Relaxed structures from a DFT study of Cl2 adsorbed on Si(111), with one CH3 on each top Si atom

They can include metastable forms and reference structures, such as a clean host or a free molecule. Learned potentials proposed many of the starting structures, and made any amorphous part.

A slab (C9Cl2H36Si54), relaxed in r2SCAN+rVV10 with the first 27 atoms held:
101
Lattice="11.531 0 0 -5.7655 9.9862 0 0 0 28" pbc="T T F"
H 1.919 1.111 5
H 5.762 1.111 5
H 9.606 1.111 5
H -0.003 4.44 5
H 3.841 4.44 5
H 7.684 4.44 5
H -1.925 7.769 5
H 1.919 7.769 5
H 5.762 7.769 5
Si 1.922 1.11 6.495
Si 5.766 1.11 6.495
Si 9.609 1.11 6.495
Si 0 4.438 6.495
Si 3.844 4.438 6.495
Si 7.687 4.438 6.495
Si -1.922 7.767 6.495
Si 1.922 7.767 6.495
Si 5.766 7.767 6.495
Si 0 0 7.28
Si 3.844 0 7.28
Si 7.687 0 7.28
Si -1.922 3.329 7.28
Si 1.922 3.329 7.28
Si 5.766 3.329 7.28
Si -3.844 6.657 7.28
Si 0 6.657 7.28
Si 3.844 6.657 7.28
Si 0 0 9.628
Si 3.844 0 9.629
Si 7.687 0 9.629
Si -1.922 3.329 9.628
Si 1.922 3.329 9.628
Si 5.765 3.329 9.628
Si -3.844 6.657 9.629
Si 0 6.657 9.629
Si 3.844 6.657 9.629
Si 0 2.219 10.414
Si 3.844 2.22 10.414
Si 7.687 2.219 10.414
Si -1.922 5.548 10.415
Si 1.922 5.548 10.416
Si 5.765 5.548 10.416
Si -3.844 8.876 10.414
Si 0 8.877 10.415
Si 3.844 8.876 10.414
Si 0 2.218 12.763
Si 3.845 2.218 12.763
Si 7.687 2.218 12.763
Si -1.922 5.547 12.765
Si 1.922 5.547 12.765
Si 5.766 5.547 12.767
Si -3.844 8.875 12.763
Si 0 8.876 12.765
Si 3.844 8.875 12.763
Si 1.923 1.109 13.553
Si 5.766 1.109 13.556
Si 9.608 1.108 13.553
Si 0 4.437 13.556
Si 3.844 4.437 13.557
Si 7.688 4.436 13.557
Si -1.922 7.766 13.556
Si 1.922 7.766 13.557
Si 5.766 7.767 13.557
C 1.917 1.107 15.456
C 5.766 1.11 15.461
C 9.608 1.11 15.456
C 0.005 4.438 15.462
C 3.845 4.437 15.462
C 7.692 4.438 15.462
C -1.922 7.769 15.462
C 1.925 7.768 15.462
C 5.767 7.77 15.463
H 10.217 0.294 15.85
H 0.902 0.989 15.839
H 8.597 0.993 15.85
H 10.015 2.044 15.847
H 0.616 3.621 15.849
H 2.521 0.289 15.852
H 6.369 0.29 15.853
H 4.753 0.999 15.852
H 2.315 2.042 15.853
H 6.175 2.044 15.851
H 4.454 3.619 15.852
H 8.3 3.619 15.853
H -1.005 4.315 15.856
H 2.834 4.318 15.855
H 6.68 4.322 15.855
H 0.409 5.375 15.85
H 4.25 5.372 15.852
H 8.098 5.373 15.851
H -1.317 6.949 15.853
H 2.528 6.946 15.852
H 6.371 6.949 15.854
H -2.935 7.656 15.853
H 0.913 7.657 15.855
H 4.754 7.659 15.855
H -1.515 8.703 15.851
H 2.337 8.701 15.852
H 6.175 8.705 15.852
Cl 0.001 2.188 18.539
Cl 0.017 0.175 18.622

A slab (C9Cl2H36Si54), relaxed in r2SCAN+rVV10 with the first 27 atoms held:
101
Lattice="11.531 0 0 -5.7655 9.9862 0 0 0 28" pbc="T T F"
H 1.919 1.111 5
H 5.762 1.111 5
H 9.606 1.111 5
H -0.003 4.44 5
H 3.841 4.44 5
H 7.684 4.44 5
H -1.925 7.769 5
H 1.919 7.769 5
H 5.762 7.769 5
Si 1.922 1.11 6.495
Si 5.766 1.11 6.495
Si 9.609 1.11 6.495
Si 0 4.438 6.495
Si 3.844 4.438 6.495
Si 7.687 4.438 6.495
Si -1.922 7.767 6.495
Si 1.922 7.767 6.495
Si 5.766 7.767 6.495
Si 0 0 7.28
Si 3.844 0 7.28
Si 7.687 0 7.28
Si -1.922 3.329 7.28
Si 1.922 3.329 7.28
Si 5.766 3.329 7.28
Si -3.844 6.657 7.28
Si 0 6.657 7.28
Si 3.844 6.657 7.28
Si 0 0 9.628
Si 3.844 0 9.628
Si 7.687 0 9.628
Si -1.922 3.329 9.629
Si 1.922 3.328 9.629
Si 5.766 3.328 9.629
Si -3.844 6.657 9.629
Si 0 6.657 9.629
Si 3.844 6.657 9.628
Si 0 2.219 10.416
Si 3.844 2.219 10.416
Si 7.687 2.219 10.416
Si -1.922 5.548 10.415
Si 1.922 5.547 10.415
Si 5.765 5.547 10.414
Si -3.843 8.877 10.414
Si -0.001 8.877 10.414
Si 3.843 8.877 10.414
Si 0 2.218 12.766
Si 3.844 2.218 12.766
Si 7.687 2.218 12.766
Si -1.922 5.547 12.765
Si 1.922 5.547 12.764
Si 5.765 5.546 12.763
Si -3.843 8.876 12.763
Si 0 8.875 12.763
Si 3.844 8.875 12.763
Si 1.922 1.108 13.557
Si 5.766 1.108 13.557
Si 9.609 1.108 13.556
Si 0.001 4.438 13.557
Si 3.844 4.438 13.557
Si 7.687 4.438 13.556
Si -1.921 7.766 13.556
Si 1.921 7.766 13.553
Si 5.767 7.766 13.553
C 1.924 1.108 15.462
C 5.77 1.109 15.463
C 9.615 1.109 15.462
C 0.004 4.439 15.463
C 3.845 4.441 15.463
C 7.688 4.44 15.462
C -1.922 7.768 15.461
C 1.921 7.767 15.456
C 5.761 7.764 15.456
H 10.226 0.291 15.848
H 2.529 6.951 15.85
H 4.747 7.645 15.839
H 0.91 7.651 15.85
H 2.327 8.701 15.848
H 2.533 0.29 15.852
H 6.378 0.291 15.853
H 0.912 0.989 15.855
H 4.759 0.994 15.856
H 8.605 0.986 15.857
H 2.328 2.043 15.852
H 6.177 2.045 15.851
H 10.019 2.045 15.851
H 0.607 3.617 15.852
H 4.449 3.62 15.855
H 8.292 3.62 15.854
H -1.009 4.329 15.855
H 2.832 4.33 15.855
H 6.675 4.328 15.854
H 0.416 5.372 15.852
H 4.253 5.375 15.852
H 8.096 5.374 15.851
H -1.318 6.947 15.853
H 6.365 6.946 15.852
H -2.934 7.656 15.852
H -1.512 8.701 15.851
H 6.159 8.699 15.854
Cl 3.853 8.832 18.532
Cl 3.84 6.819 18.614

A slab (C9Cl2H36Si54), relaxed in r2SCAN+rVV10 with the first 27 atoms held:
101
Lattice="11.531 0 0 -5.7655 9.9862 0 0 0 28" pbc="T T F"
H 1.919 1.111 5
H 5.762 1.111 5
H 9.606 1.111 5
H -0.003 4.44 5
H 3.841 4.44 5
H 7.684 4.44 5
H -1.925 7.769 5
H 1.919 7.769 5
H 5.762 7.769 5
Si 1.922 1.11 6.495
Si 5.766 1.11 6.495
Si 9.609 1.11 6.495
Si 0 4.438 6.495
Si 3.844 4.438 6.495
Si 7.687 4.438 6.495
Si -1.922 7.767 6.495
Si 1.922 7.767 6.495
Si 5.766 7.767 6.495
Si 0 0 7.28
Si 3.844 0 7.28
Si 7.687 0 7.28
Si -1.922 3.329 7.28
Si 1.922 3.329 7.28
Si 5.766 3.329 7.28
Si -3.844 6.657 7.28
Si 0 6.657 7.28
Si 3.844 6.657 7.28
Si 0.001 0.001 9.628
Si 3.842 0.001 9.628
Si 7.687 0.001 9.629
Si -1.923 3.329 9.629
Si 1.921 3.327 9.629
Si 5.765 3.329 9.629
Si -3.844 6.657 9.629
Si -0.002 6.657 9.629
Si 3.844 6.657 9.629
Si -0.001 2.219 10.416
Si 3.844 2.219 10.416
Si 7.687 2.219 10.416
Si -1.923 5.547 10.415
Si 1.922 5.547 10.411
Si 5.766 5.547 10.416
Si -3.844 8.876 10.415
Si -0.001 8.877 10.411
Si 3.845 8.877 10.41
Si -0.002 2.216 12.767
Si 3.843 2.217 12.767
Si 7.687 2.217 12.766
Si -1.923 5.546 12.765
Si 1.921 5.538 12.761
Si 5.765 5.546 12.766
Si -3.845 8.875 12.766
Si -0.007 8.878 12.76
Si 3.846 8.876 12.759
Si 1.919 7.763 13.528
Si 1.921 1.107 13.558
Si 5.766 1.108 13.559
Si 9.608 1.106 13.559
Si -0.002 4.435 13.557
Si 3.845 4.437 13.558
Si 7.687 4.436 13.558
Si -1.923 7.764 13.557
Si 5.765 7.765 13.557
C 1.928 7.775 15.439
C 1.923 1.108 15.464
C 5.766 1.11 15.465
C 9.61 1.104 15.465
C 0.003 4.439 15.463
C 3.842 4.444 15.464
C 7.69 4.438 15.464
C -1.915 7.769 15.462
C 5.767 7.768 15.463
H 2.552 6.965 15.822
H 0.922 7.659 15.844
H -1.506 8.703 15.849
H 2.335 8.729 15.784
H 2.53 0.29 15.854
H 6.373 0.294 15.861
H 10.212 0.282 15.857
H 0.912 0.993 15.857
H 4.754 0.995 15.855
H 8.598 0.995 15.86
H 2.33 2.043 15.854
H 6.171 2.046 15.853
H 10.022 2.036 15.855
H 0.608 3.619 15.854
H 4.448 3.627 15.858
H 8.295 3.617 15.855
H -1.009 4.327 15.857
H 2.83 4.33 15.855
H 6.678 4.325 15.856
H 0.413 5.373 15.852
H 4.248 5.379 15.853
H 8.099 5.371 15.853
H -1.308 6.95 15.852
H 6.374 6.95 15.854
H -2.925 7.655 15.858
H 4.756 7.653 15.859
H 6.173 8.703 15.852
Cl 2.718 8.329 18.31
Cl 3.203 8.643 20.235

A slab (C9Cl2H36Si54), relaxed in r2SCAN+rVV10 with the first 27 atoms held:
101
Lattice="11.531 0 0 -5.7655 9.9862 0 0 0 28" pbc="T T F"
H 1.919 1.111 5
H 5.762 1.111 5
H 9.606 1.111 5
H -0.003 4.44 5
H 3.841 4.44 5
H 7.684 4.44 5
H -1.925 7.769 5
H 1.919 7.769 5
H 5.762 7.769 5
Si 1.922 1.11 6.495
Si 5.766 1.11 6.495
Si 9.609 1.11 6.495
Si 0 4.438 6.495
Si 3.844 4.438 6.495
Si 7.687 4.438 6.495
Si -1.922 7.767 6.495
Si 1.922 7.767 6.495
Si 5.766 7.767 6.495
Si 0 0 7.28
Si 3.844 0 7.28
Si 7.687 0 7.28
Si -1.922 3.329 7.28
Si 1.922 3.329 7.28
Si 5.766 3.329 7.28
Si -3.844 6.657 7.28
Si 0 6.657 7.28
Si 3.844 6.657 7.28
Si 0 0.002 9.628
Si 3.841 0.002 9.629
Si 7.686 0.002 9.629
Si -1.923 3.329 9.629
Si 1.921 3.328 9.628
Si 5.764 3.33 9.629
Si -3.845 6.658 9.629
Si -0.002 6.657 9.629
Si 3.843 6.658 9.629
Si -0.001 2.22 10.416
Si 3.843 2.22 10.416
Si 7.687 2.22 10.415
Si -1.923 5.548 10.416
Si 1.921 5.546 10.41
Si 5.765 5.548 10.416
Si -3.844 8.877 10.416
Si -0.001 8.878 10.41
Si 3.845 8.877 10.41
Si -0.002 2.22 12.767
Si 3.84 2.222 12.766
Si 7.686 2.22 12.765
Si -1.924 5.548 12.766
Si 1.919 5.545 12.758
Si 5.764 5.548 12.766
Si -3.847 8.877 12.767
Si -0.011 8.882 12.76
Si 3.847 8.88 12.76
Si 1.918 7.77 13.525
Si 1.921 1.11 13.558
Si 5.764 1.113 13.557
Si 9.607 1.11 13.557
Si -0.001 4.439 13.559
Si 3.842 4.441 13.558
Si 7.686 4.438 13.558
Si -1.925 7.766 13.557
Si 5.763 7.766 13.559
C 1.929 7.758 15.437
C 1.923 1.111 15.464
C 5.768 1.109 15.462
C 9.607 1.103 15.463
C 0.005 4.439 15.465
C 3.841 4.441 15.463
C 7.688 4.439 15.463
C -1.915 7.768 15.463
C 5.766 7.767 15.465
H 2.55 6.921 15.769
H 0.922 7.627 15.835
H 2.345 8.684 15.836
H 2.53 0.292 15.854
H 6.375 0.29 15.852
H 10.213 0.283 15.852
H 0.912 0.995 15.857
H 4.756 0.993 15.855
H 8.594 0.987 15.854
H 2.33 2.045 15.854
H 6.175 2.043 15.854
H 10.012 2.037 15.858
H 0.609 3.618 15.853
H 4.446 3.621 15.853
H 8.292 3.618 15.854
H -1.006 4.326 15.858
H 2.83 4.327 15.857
H 6.676 4.327 15.856
H 0.416 5.37 15.859
H 4.249 5.373 15.86
H 8.098 5.372 15.854
H -1.309 6.948 15.852
H 6.374 6.949 15.854
H -2.926 7.655 15.86
H 4.757 7.651 15.863
H -1.505 8.702 15.852
H 6.173 8.702 15.854
Cl 2.506 6.917 18.289
Cl 2.837 6.407 20.206
